Relaxed surfaces of PrOs2 (Fd-3m)

Miller indices refer to the conventional cell with roughly a = 7.7 Å. A slab's termination, or an adsorbate's site, needn't be the most stable one. Unless it was free, the lattice is the bulk crystal's, which may come from another functional.

A (111) slab (32 Os and 16 Pr atoms), relaxed in r2SCAN+rVV10:
48
Lattice="5.4252 0 0 0 9.3968 0 0 0 33.2787" pbc="T T F"
Pr 4.069 2.561 8.179
Os 1.356 0.928 8.254
Pr 1.356 6.969 8.311
Os 1.356 2.725 9.885
Os 2.811 4.786 9.923
Os 5.327 4.786 9.923
Os 2.837 9.382 9.882
Os 5.301 9.382 9.882
Os 4.069 7.102 9.975
Pr 4.069 2.397 11.633
Pr 1.356 7.071 11.648
Os 1.356 3.954 12.236
Os 4.069 8.643 12.285
Pr 1.356 0.809 12.687
Pr 4.069 5.519 12.792
Os 4.069 0.842 14.412
Os 2.716 3.138 14.408
Os 5.422 3.138 14.408
Os 1.356 5.494 14.436
Os 0.01 7.866 14.424
Os 2.702 7.866 14.424
Pr 1.356 0.792 16.087
Pr 4.069 5.486 16.096
Os 1.356 7.043 16.609
Os 4.069 2.354 16.669
Pr 1.356 3.911 17.182
Pr 4.069 8.605 17.192
Os 4.069 3.902 18.843
Os 2.723 1.531 18.854
Os 5.415 1.531 18.854
Os 0.004 6.259 18.871
Os 2.709 6.259 18.871
Os 1.356 8.554 18.866
Pr 1.356 3.878 20.487
Pr 4.069 8.588 20.591
Os 1.356 0.754 20.994
Os 4.069 5.443 21.043
Pr 4.069 2.326 21.63
Pr 1.356 7 21.645
Os 1.356 2.294 23.304
Os 0.124 0.015 23.397
Os 2.588 0.015 23.397
Os 0.098 4.611 23.355
Os 2.614 4.611 23.355
Os 4.069 6.672 23.394
Pr 4.069 2.428 24.968
Os 4.069 8.469 25.025
Pr 1.356 6.835 25.099

A (111) slab (16 Os and 8 Pr atoms), relaxed in r2SCAN+rVV10 with the first 12 atoms held:
24
Lattice="5.4252 0 0 -2.7126 4.6984 0 0 0 32.725" pbc="T T F"
Os -1.356 3.915 12.21
Pr 4.069 0.783 12.763
Os 1.356 0.783 14.425
Os 0 3.132 14.425
Os 2.713 3.132 14.425
Pr 4.069 0.783 16.086
Os 1.356 2.349 16.639
Pr -1.356 3.915 17.193
Os 0 1.566 18.854
Os 2.713 1.566 18.854
Os 1.356 3.915 18.854
Pr -1.356 3.915 20.515
Os 4.069 0.783 8.13
Pr 1.356 2.349 8.143
Os -1.356 2.459 9.879
Os -2.618 4.644 9.879
Os -0.095 4.644 9.879
Pr 1.356 2.349 11.594
Os 4.069 0.783 21.068
Pr 1.356 2.349 21.612
Os -1.356 2.365 23.33
Os -2.699 4.691 23.33
Os -0.014 4.691 23.33
Pr 1.356 2.349 24.928

A (100) slab (32 Os and 16 Pr atoms), relaxed in r2SCAN+rVV10:
48
Lattice="5.4252 0 0 0 10.8504 0 0 0 30.9048" pbc="T T F"
Os 1.3 1.356 8.239
Os 4.125 1.356 8.239
Pr 2.713 4.115 8.397
Pr 2.713 9.448 8.397
Os 0 3.082 9.662
Os 0 5.55 9.671
Os 0 8.013 9.671
Os 0 10.481 9.662
Pr 2.713 6.782 10.589
Pr 2.713 1.356 10.72
Os 1.464 4.076 11.546
Os 3.961 4.076 11.546
Os 1.464 9.488 11.546
Os 3.961 9.488 11.546
Pr 0 6.782 12.541
Pr 0 1.356 12.569
Os 2.713 5.454 13.549
Os 2.713 8.109 13.549
Os 2.713 2.741 13.578
Os 2.713 10.822 13.578
Pr 0 4.068 14.466
Pr 0 9.495 14.466
Os 1.37 1.356 15.451
Os 4.055 1.356 15.451
Os 1.342 6.782 15.454
Os 4.083 6.782 15.454
Pr 2.713 4.069 16.439
Pr 2.713 9.494 16.439
Os 0 5.396 17.327
Os 0 8.167 17.327
Os 0 0.028 17.356
Os 0 2.684 17.356
Pr 2.713 6.782 18.336
Pr 2.713 1.356 18.364
Os 1.248 4.062 19.358
Os 4.177 4.062 19.358
Os 1.248 9.501 19.358
Os 4.177 9.501 19.358
Pr 0 6.782 20.185
Pr 0 1.356 20.316
Os 2.713 0.125 21.234
Os 2.713 2.587 21.234
Os 2.713 5.056 21.243
Os 2.713 8.507 21.243
Pr 0 4.022 22.508
Pr 0 9.541 22.508
Os 1.412 6.782 22.666
Os 4.013 6.782 22.666

A (331) slab (48 Os and 24 Pr atoms), relaxed in r2SCAN+rVV10:
72
Lattice="10.8504 0 0 2.7126 11.824 0 0 0 26.121" pbc="T T F"
Os 4.068 7.447 7.956
Pr 4.066 11.463 7.981
Pr 9.492 11.588 7.967
Os 2.353 8.926 8.766
Os 5.788 8.922 8.754
Os 8.249 8.891 8.814
Os 10.742 8.884 8.824
Os 1.361 2.618 8.969
Os 6.781 2.655 9.012
Pr 6.884 6.094 8.997
Pr 12.111 6.091 8.982
Pr 4.071 3.964 9.343
Pr 9.496 3.884 9.463
Os 6.786 11.003 9.614
Os 12.198 11.006 9.633
Os 2.8 1.21 10.34
Os 4.067 7.107 10.349
Os 9.507 7.21 10.333
Os 5.353 1.228 10.383
Os 8.202 1.219 10.4
Os 10.773 1.203 10.355
Os 1.36 3.618 11.228
Pr 4.071 10.264 11.195
Os 6.778 3.631 11.276
Pr 9.495 10.346 11.263
Pr 6.806 8.461 11.634
Pr 12.185 8.455 11.644
Os 2.712 5.631 11.854
Os 5.421 5.645 11.865
Os 8.216 5.592 11.932
Os 10.784 5.575 11.925
Os 6.76 11.581 12.315
Os 12.237 11.557 12.328
Pr 4.064 2.834 12.761
Pr 9.496 2.787 12.838
Os 4.08 7.799 13.058
Os 9.483 7.758 13.063
Pr 1.354 0.947 13.283
Pr 6.786 0.9 13.36
Os 1.326 4.001 13.793
Os 6.803 3.977 13.806
Os 2.779 9.983 14.196
Os 5.347 9.966 14.189
Os 8.142 9.913 14.256
Os 10.851 9.927 14.267
Pr 6.757 7.097 14.487
Pr 12.228 7.103 14.477
Os 4.072 0.103 14.845
Os 9.49 0.116 14.894
Pr 4.068 5.212 14.858
Pr 9.492 5.294 14.926
Os 2.648 2.515 15.721
Os 5.498 2.506 15.738
Os 8.051 2.524 15.781
Os 10.928 2.531 15.766
Os 4.056 8.348 15.788
Os 9.496 8.451 15.772
Os 1.366 4.552 16.488
Os 6.777 4.555 16.507
Pr 4.067 11.674 16.658
Pr 9.492 11.593 16.778
Os 4.07 1.079 17.11
Pr 6.679 9.464 17.124
Pr 12.303 9.467 17.139
Os 9.49 1.116 17.152
Os 2.821 6.674 17.297
Os 5.314 6.667 17.307
Os 7.775 6.636 17.367
Os 11.21 6.632 17.355
Pr 9.497 4.095 18.14
Pr 4.071 3.97 18.154
Os 9.495 8.11 18.165

A (311) slab (40 Os and 20 Pr atoms), relaxed in r2SCAN+rVV10:
60
Lattice="9.3968 0 0 3.1323 10.3885 0 0 0 27.1266" pbc="T T F"
Os 4.083 5.902 8.184
Pr 7.279 2.095 8.282
Pr 8.898 7.083 8.258
Pr 5.452 8.42 8.809
Pr 3.859 3.014 8.866
Os 6.302 5.234 8.921
Os 1.66 5.212 9.038
Os 8.289 10.288 9.147
Os 9.456 0.324 9.157
Os 10.151 2.762 9.191
Os 2.43 7.69 9.151
Os 10.447 9.563 9.841
Os 8.464 4.476 9.88
Pr 2.448 0.678 10.986
Pr 4.087 5.851 11.032
Os 5.542 1.318 11.118
Os 6.313 3.638 11.1
Os 7.179 6.458 11.059
Os 7.818 8.819 11.085
Os 1.741 3.693 11.317
Os 3.321 8.87 11.314
Pr 8.65 1.638 11.618
Pr 10.209 6.754 11.555
Os 3.945 3.039 12.303
Os 5.571 8.307 12.286
Pr 10.127 9.665 13.212
Pr 8.555 4.488 13.291
Os 3.102 7.569 13.532
Os 1.596 2.347 13.595
Os 6.256 2.329 13.575
Os 2.349 4.958 13.563
Os 7.839 7.587 13.552
Os 3.915 10.152 13.563
Pr 5.54 5.428 13.836
Pr 3.968 0.251 13.914
Os 8.524 1.609 14.841
Os 10.15 6.877 14.824
Pr 5.445 8.279 15.509
Pr 3.886 3.162 15.572
Os 1.377 1.046 15.813
Os 2.957 6.224 15.809
Os 6.277 1.097 16.042
Os 7.783 6.279 16.026
Os 8.553 8.599 16.009
Os 6.916 3.459 16.068
Pr 10.009 4.065 16.094
Pr 11.647 9.238 16.14
Os 5.631 5.44 17.246
Os 3.648 0.354 17.285
Os 3.944 7.155 17.935
Os 2.269 2.227 17.975
Os 4.639 9.592 17.97
Os 8.938 10.017 17.98
Os 3.038 4.704 18.088
Os 7.794 4.683 18.205
Pr 8.643 1.496 18.318
Pr 10.236 6.902 18.261
Pr 6.816 7.821 18.844
Pr 5.198 2.833 18.869
Os 10.012 4.014 18.943
